Relaxed crystal structures

Mg2InPN4 (Pmn21), relaxed in r2SCAN:
{"group": "Pmn2_1", "cell": {"a": 6.433, "b": 5.662, "c": 5.23}, "sites": [["Mg", "4b", 0.2472, 0.169, 0], ["In", "2a", 0, 0.3522, 0.4981], ["P", "2a", 0, 0.676, 0.9925], ["N", "2a", 0, 0.3938, 0.0828], ["N", "2a", 0, 0.6898, 0.6775], ["N", "4b", 0.2078, 0.8188, 0.1046]]}

In3PTe3 (Pmn21), relaxed in r2SCAN:
{"group": "Pmn2_1", "cell": {"a": 4.335, "b": 17.513, "c": 6.177}, "sites": [["In", "2a", 0, 0.0541, 0], ["In", "2a", 0, 0.5708, 0.0321], ["In", "2a", 0, 0.818, 0.0397], ["P", "2a", 0, 0.9417, 0.2661], ["Te", "2a", 0, 0.1915, 0.2425], ["Te", "2a", 0, 0.4256, 0.2348], ["Te", "2a", 0, 0.6932, 0.3073]]}

In3PTe3 (Cm), relaxed in r2SCAN:
{"group": "Cm", "cell": {"a": 14.424, "b": 4.325, "c": 7.57, "beta": 99.23}, "sites": [["In", "2a", 0.25, 0, 0.75], ["In", "2a", 0.4964, 0, 0.503], ["In", "2a", 0.7469, 0, 0.2857], ["P", "2a", 0.3142, 0, 0.4534], ["Te", "2a", 0.0541, 0, 0.741], ["Te", "2a", 0.5563, 0, 0.18], ["Te", "2a", 0.8311, 0, 0.9631]]}

Ag2SiS3 (P21/c), relaxed in r2SCAN:
{"group": "P2_1/c", "cell": {"a": 6.64, "b": 6.655, "c": 13.234, "beta": 118.14}, "sites": [["Ag", "4e", 0.0109, 0.1094, 0.3932], ["Ag", "4e", 0.2572, 0.5299, 0.7519], ["Si", "4e", 0.3441, 0.6547, 0.4992], ["S", "4e", 0.0582, 0.7493, 0.3481], ["S", "4e", 0.3483, 0.1704, 0.0204], ["S", "4e", 0.3896, 0.7024, 0.1494]]}

RbAgS3 (C2/c), relaxed in r2SCAN:
{"group": "C2/c", "cell": {"a": 6.24, "b": 12.295, "c": 7.461, "beta": 107.9}, "sites": [["Rb", "4e", 0, 0.1582, 0.25], ["Ag", "4e", 0, 0.4472, 0.25], ["S", "4e", 0, 0.8197, 0.25], ["S", "8f", 0.2505, 0.0819, 0.9303]]}
